Relaxed structures: Fm-3m Xe(100) on Pa-3 RuTe2(100)

2 cells of Xe(100) on 1 of RuTe2(100), with [010] along [010]; the film is strained by +4.8% and +4.8% in the plane and −5.8% along its normal. The learned potential PET-MAD placed the film on the substrate, for up to three pairs of terminations. DFT then relaxed up to 6 Å on each side of the interface, with the rest of the substrate held and the rest of the film rigid, and the same atoms of each slab alone.

The interface (Ru14Te28Xe12), relaxed in r2SCAN+rVV10:
54
Lattice="6.4169 0 0 0 6.4169 0 0 0 51.2" pbc="T T F"
Te 5.562 2.361 6.532
Te 4.054 5.566 6.53
Ru 6.342 0.066 7.5
Ru 3.275 3.271 7.5
Te 2.391 0.839 8.082
Te 0.813 4.051 8.077
Te 5.585 0.839 9.769
Te 4.038 4.048 9.767
Ru 6.411 3.206 10.556
Ru 3.214 6.415 10.556
Te 2.395 2.395 11.369
Te 0.814 5.603 11.369
Te 5.603 2.395 12.95
Te 4.022 5.603 12.95
Ru 0 0 13.764
Ru 3.208 3.208 13.764
Te 2.395 0.814 14.578
Te 0.814 4.022 14.578
Te 5.603 0.814 16.158
Te 4.022 4.022 16.158
Ru 3.208 0 16.972
Ru 0 3.208 16.972
Te 2.395 2.395 17.786
Te 0.814 5.603 17.786
Te 5.603 2.395 19.367
Te 4.022 5.603 19.367
Ru 0 0 20.181
Ru 3.208 3.208 20.181
Te 2.395 0.814 20.995
Te 0.814 4.022 20.995
Te 5.6 0.813 22.574
Te 4.024 4.022 22.575
Ru 6.415 3.208 23.403
Ru 3.209 6.416 23.403
Te 2.391 2.384 24.197
Te 0.816 5.592 24.197
Te 5.595 2.371 25.822
Te 4.028 5.579 25.822
Ru 3.16 3.158 26.481
Ru 0.045 6.367 26.481
Te 2.385 0.85 27.377
Te 0.82 4.058 27.377
Xe 5.945 0.667 29.805
Xe 3.667 3.877 29.818
Xe 3.086 0.666 32.739
Xe 0.146 3.872 32.73
Xe 0.008 0.671 35.67
Xe 3.216 3.879 35.67
Xe 3.216 0.671 38.555
Xe 0.008 3.879 38.555
Xe 6.411 0.677 41.533
Xe 3.203 3.885 41.533
Xe 3.218 0.66 44.606
Xe 0.01 3.868 44.606

The strained slab of Fm-3m Xe(100) alone (Xe12), relaxed in r2SCAN+rVV10:
12
Lattice="6.4169 0 0 0 6.4169 0 0 0 28" pbc="T T F"
Xe 0.006 0.66 6.511
Xe 3.214 3.875 6.52
Xe 3.206 0.673 9.575
Xe 6.416 3.875 9.572
Xe 0.008 0.677 12.552
Xe 3.217 3.886 12.552
Xe 3.217 0.677 15.437
Xe 0.008 3.886 15.437
Xe 6.411 0.683 18.415
Xe 3.203 3.892 18.415
Xe 3.218 0.666 21.489
Xe 0.01 3.875 21.489
